Relaxed structures: C2/c SrSiO3(10-1) on Fm-3m GeTe(111)

1 cell of SrSiO3(10-1) on 6 of GeTe(111), with [010] along [1-21]; the film is strained by +2.3% and −3.7% in the plane and +0.4% along its normal. The learned potential PET-MAD placed the film on the substrate, for up to three pairs of terminations. DFT then relaxed up to 6 Å on each side of the interface, with the rest of the substrate held and the rest of the film rigid, and the same atoms of each slab alone.

The strained slab of C2/c SrSiO3(10-1) alone (72 O, 24 Si and 24 Sr atoms), relaxed in r2SCAN+rVV10:
120
Lattice="0 7.2808 0 -12.6107 0 0 0 0 33.6" pbc="T T F"
O -8.448 0.973 7.127
O -2.136 6.229 7.13
Sr -0.3 0.139 8.129
Sr -6.605 7.068 8.125
Si -9.271 1.486 8.356
Si -2.964 5.721 8.358
O -9.213 3.143 8.61
O -2.909 4.065 8.613
O -10.796 1.121 8.685
O -4.489 6.088 8.685
O -0.937 2.253 8.883
O -7.242 4.955 8.882
Si -2.085 3.052 9.62
Si -8.39 4.155 9.618
O -8.458 0.85 9.713
Sr -11.516 3.467 9.715
Sr -5.209 3.742 9.717
O -2.152 6.356 9.716
O -5.964 1.155 10.3
O -12.269 6.051 10.305
O -3.181 2.313 10.518
O -9.485 4.893 10.517
O -7.573 3.15 10.692
O -1.27 4.057 10.695
Si -7.433 1.497 10.836
Si -1.128 5.709 10.841
Sr -3.949 0.091 11.168
Sr -10.254 7.118 11.171
O -11.077 2.404 11.805
O -4.768 4.795 11.813
O -8.023 1.112 12.264
O -1.717 6.096 12.268
Sr -2.658 3.538 12.859
Sr -8.955 3.671 12.853
Si -11.788 2.069 13.188
Si -5.484 5.147 13.188
O -11.669 0.412 13.382
O -5.355 6.802 13.373
O -3.476 1.286 13.512
O -9.784 5.91 13.526
O -0.655 2.471 13.593
O -6.974 4.793 13.583
Si -4.553 0.552 14.413
O -10.849 2.721 14.406
O -4.568 4.49 14.422
Si -10.861 6.661 14.418
Sr -7.709 7.247 14.414
Sr -1.403 7.246 14.415
O -8.441 2.417 15.239
O -2.151 4.742 15.234
O -5.629 1.304 15.305
O -11.938 5.922 15.316
O -3.744 6.8 15.447
O -10.063 0.412 15.458
Si -9.931 2.067 15.64
Si -3.628 5.142 15.64
Sr -6.457 3.536 15.97
Sr -0.141 3.678 15.963
O -1.019 1.128 16.584
O -7.337 6.052 16.57
O -10.637 2.451 17.014
O -4.323 4.803 17.03
Sr -5.206 0.035 17.629
Sr -11.524 7.17 17.635
Si -1.729 1.506 17.958
Si -8.033 5.71 17.958
O -1.6 3.161 18.143
O -7.915 4.053 18.152
O -6.03 2.27 18.296
O -12.332 4.927 18.282
O -3.219 1.153 18.353
O -9.511 6.111 18.363
O -0.813 0.849 19.192
Si -7.107 3.02 19.188
Sr -10.259 3.605 19.185
Sr -3.954 3.606 19.184
Si -0.799 4.192 19.183
O -7.094 6.362 19.177
O -11.007 1.101 20.004
O -4.686 6.057 20.009
O -8.183 2.282 20.085
O -1.874 4.944 20.075
O -12.6 3.159 20.217
O -6.308 4.052 20.228
Si -12.484 1.502 20.41
Si -6.176 5.707 20.41
Sr -8.996 0.038 20.733
Sr -2.703 7.177 20.74
O -3.624 2.459 21.339
O -9.93 4.76 21.335
O -0.581 1.166 21.79
O -6.885 6.065 21.782
Sr -7.703 3.476 22.438
Sr -1.397 3.739 22.436
Si -4.212 2.076 22.765
Si -10.516 5.144 22.762
O -4.066 0.424 22.916
O -10.37 6.795 22.913
O -8.472 1.262 23.111
O -2.168 5.958 23.104
O -5.681 2.417 23.294
O -11.986 4.803 23.29
Sr -0.13 0.104 23.873
O -3.193 2.731 23.892
O -9.498 4.488 23.889
Sr -6.436 7.111 23.876
Si -9.558 0.506 24.002
Si -3.253 6.71 24.001
O -4.403 5.926 24.747
O -10.709 1.286 24.751
O -0.848 2.466 24.909
O -7.153 4.749 24.911
O -2.42 0.44 25.002
O -8.726 6.774 25.001
Si -2.37 2.097 25.247
Si -8.676 5.117 25.247
Sr -11.323 3.413 25.459
Sr -5.015 3.803 25.464
O -3.185 2.623 26.474
O -9.493 4.588 26.471
